Relaxed structures: CuAl2S3I

A uniaxial stress strained CuAl2S3I along [100]. Positive strain is tensile. Indices refer to the conventional cell of the ordered crystal (Cm). The atoms and the rest of the lattice relaxed, so that the only stress is the imposed one.

CuAl2S3I (Cm), relaxed in r2SCAN+D4:
{"group": "Cm", "cell": {"a": 12.643, "b": 3.724, "c": 6.653, "beta": 100.19}, "sites": [["Al", "2a", 0.0129, 0.5, 0.4773], ["Al", "2a", 0.2673, 0, 0.716], ["Cu", "2a", 0.4974, 0.5, 0.9751], ["I", "2a", 0.21, 0, 0.058], ["S", "2a", 0.1993, 0.5, 0.5369], ["S", "2a", 0.4479, 0, 0.7772], ["S", "2a", 0.4592, 0.5, 0.2992]]}

CuAl2S3I (Cm), +1.5% uniaxial strain along [100], relaxed in HSE06:
{"group": "Cm", "cell": {"a": 12.928, "b": 3.733, "c": 6.739, "beta": 100.21}, "sites": [["Al", "2a", 0.0135, 0.5, 0.4813], ["Al", "2a", 0.2666, 0, 0.7143], ["Cu", "2a", 0.4986, 0.5, 0.9763], ["I", "2a", 0.2099, 0, 0.0518], ["S", "2a", 0.1973, 0.5, 0.5399], ["S", "2a", 0.4444, 0, 0.7725], ["S", "2a", 0.4636, 0.5, 0.3036]]}

CuAl2S3I (Cm), +1.5% uniaxial strain along [100], relaxed in PBEsol:
{"group": "Cm", "cell": {"a": 12.794, "b": 3.714, "c": 6.581, "beta": 100.86}, "sites": [["Al", "2a", 0.2321, 0.5, 0.2831], ["Al", "2a", 0.4867, 0, 0.5213], ["Cu", "2a", 0.0007, 0, 0.0253], ["I", "2a", 0.2913, 0.5, 0.9396], ["S", "2a", 0.0422, 0, 0.7047], ["S", "2a", 0.0518, 0.5, 0.2187], ["S", "2a", 0.3012, 0, 0.4676]]}

CuAl2S3I (Cm), +1.5% uniaxial strain along [100], relaxed in r2SCAN:
{"group": "Cm", "cell": {"a": 12.906, "b": 3.735, "c": 6.665, "beta": 100.62}, "sites": [["Al", "2a", 0.2325, 0.5, 0.2841], ["Al", "2a", 0.4864, 0, 0.5205], ["Cu", "2a", 0.0022, 0, 0.0259], ["I", "2a", 0.2911, 0.5, 0.9445], ["S", "2a", 0.0378, 0, 0.7004], ["S", "2a", 0.054, 0.5, 0.2241], ["S", "2a", 0.3021, 0, 0.4609]]}

CuAl2S3I (Cm), +3% uniaxial strain along [100], relaxed in HSE06:
{"group": "Cm", "cell": {"a": 13.119, "b": 3.732, "c": 6.714, "beta": 100.64}, "sites": [["Al", "2a", 0.2332, 0.5, 0.286], ["Al", "2a", 0.486, 0, 0.517], ["Cu", "2a", 0.0006, 0, 0.0243], ["I", "2a", 0.2906, 0.5, 0.9488], ["S", "2a", 0.0349, 0, 0.6965], ["S", "2a", 0.0569, 0.5, 0.2282], ["S", "2a", 0.3038, 0, 0.4597]]}

CuAl2S3I (Cm), +3% uniaxial strain along [100], relaxed in PBEsol:
{"group": "Cm", "cell": {"a": 12.983, "b": 3.712, "c": 6.559, "beta": 101.38}, "sites": [["Al", "2a", 0.2319, 0.5, 0.2832], ["Al", "2a", 0.4862, 0, 0.5195], ["Cu", "2a", 0.4998, 0.5, 0.0258], ["I", "2a", 0.292, 0.5, 0.9405], ["S", "2a", 0.0406, 0, 0.7049], ["S", "2a", 0.0531, 0.5, 0.2193], ["S", "2a", 0.3024, 0, 0.4672]]}

CuAl2S3I (Cm), +3% uniaxial strain along [100], relaxed in r2SCAN:
{"group": "Cm", "cell": {"a": 13.097, "b": 3.734, "c": 6.641, "beta": 101.12}, "sites": [["Al", "2a", 0.2322, 0.5, 0.2843], ["Al", "2a", 0.4859, 0, 0.5189], ["Cu", "2a", 0.0015, 0, 0.0264], ["I", "2a", 0.2916, 0.5, 0.9451], ["S", "2a", 0.0363, 0, 0.7006], ["S", "2a", 0.0552, 0.5, 0.2248], ["S", "2a", 0.3033, 0, 0.4604]]}

CuAl2S3I (Cm), +4.5% uniaxial strain along [100], relaxed in HSE06:
{"group": "Cm", "cell": {"a": 13.31, "b": 3.731, "c": 6.691, "beta": 101.08}, "sites": [["Al", "2a", 0.233, 0.5, 0.2863], ["Al", "2a", 0.4854, 0, 0.5152], ["Cu", "2a", 0.0001, 0, 0.0249], ["I", "2a", 0.2912, 0.5, 0.9494], ["S", "2a", 0.0332, 0, 0.6964], ["S", "2a", 0.0582, 0.5, 0.2289], ["S", "2a", 0.3048, 0, 0.4593]]}

CuAl2S3I (Cm), +4.5% uniaxial strain along [100], relaxed in PBEsol:
{"group": "Cm", "cell": {"a": 13.173, "b": 3.711, "c": 6.537, "beta": 101.89}, "sites": [["Al", "2a", 0.2317, 0.5, 0.2832], ["Al", "2a", 0.4857, 0, 0.5176], ["Cu", "2a", 0.499, 0.5, 0.0265], ["I", "2a", 0.2927, 0.5, 0.9413], ["S", "2a", 0.0389, 0, 0.7051], ["S", "2a", 0.0544, 0.5, 0.22], ["S", "2a", 0.3036, 0, 0.4666]]}

CuAl2S3I (Cm), +4.5% uniaxial strain along [100], relaxed in r2SCAN:
{"group": "Cm", "cell": {"a": 13.288, "b": 3.733, "c": 6.619, "beta": 101.61}, "sites": [["Al", "2a", 0.232, 0.5, 0.2844], ["Al", "2a", 0.4854, 0, 0.5172], ["Cu", "2a", 0.001, 0, 0.0271], ["I", "2a", 0.2921, 0.5, 0.9456], ["S", "2a", 0.0348, 0, 0.7006], ["S", "2a", 0.0565, 0.5, 0.2255], ["S", "2a", 0.3043, 0, 0.46]]}

CuAl2S3I (Cm), +4.5% uniaxial strain along [100], relaxed in r2SCAN+D4:
{"group": "Cm", "cell": {"a": 13.212, "b": 3.721, "c": 6.58, "beta": 101.78}, "sites": [["Al", "2a", 0.232, 0.5, 0.2843], ["Al", "2a", 0.4859, 0, 0.518], ["Cu", "2a", 0.4999, 0.5, 0.0264], ["I", "2a", 0.2913, 0.5, 0.9435], ["S", "2a", 0.0366, 0, 0.7018], ["S", "2a", 0.0559, 0.5, 0.2249], ["S", "2a", 0.3043, 0, 0.4616]]}

CuAl2S3I (Cm), +4.5% uniaxial strain along [100], other dimensions held, relaxed in HSE06:
{"group": "Cm", "cell": {"a": 13.311, "b": 3.734, "c": 6.775, "beta": 100.21}, "sites": [["Al", "2a", 0.2332, 0.5, 0.2864], ["Al", "2a", 0.4848, 0, 0.5148], ["Cu", "2a", 0.0018, 0, 0.0251], ["I", "2a", 0.2923, 0.5, 0.9528], ["S", "2a", 0.0312, 0, 0.6943], ["S", "2a", 0.0585, 0.5, 0.2298], ["S", "2a", 0.3042, 0, 0.4572]]}

CuAl2S3I (Cm), +4.5% uniaxial strain along [100], other dimensions held, relaxed in PBEsol:
{"group": "Cm", "cell": {"a": 13.172, "b": 3.716, "c": 6.614, "beta": 100.81}, "sites": [["Al", "2a", 0.2319, 0.5, 0.2835], ["Al", "2a", 0.4849, 0, 0.5172], ["Cu", "2a", 0.0008, 0, 0.0271], ["I", "2a", 0.2943, 0.5, 0.9447], ["S", "2a", 0.0368, 0, 0.7029], ["S", "2a", 0.0547, 0.5, 0.2204], ["S", "2a", 0.3027, 0, 0.4646]]}

CuAl2S3I (Cm), +4.5% uniaxial strain along [100], other dimensions held, relaxed in r2SCAN:
{"group": "Cm", "cell": {"a": 13.288, "b": 3.737, "c": 6.7, "beta": 100.59}, "sites": [["Al", "2a", 0.2323, 0.5, 0.2848], ["Al", "2a", 0.4847, 0, 0.5167], ["Cu", "2a", 0.0025, 0, 0.0272], ["I", "2a", 0.2933, 0.5, 0.949], ["S", "2a", 0.0329, 0, 0.6984], ["S", "2a", 0.0568, 0.5, 0.2261], ["S", "2a", 0.3035, 0, 0.4582]]}
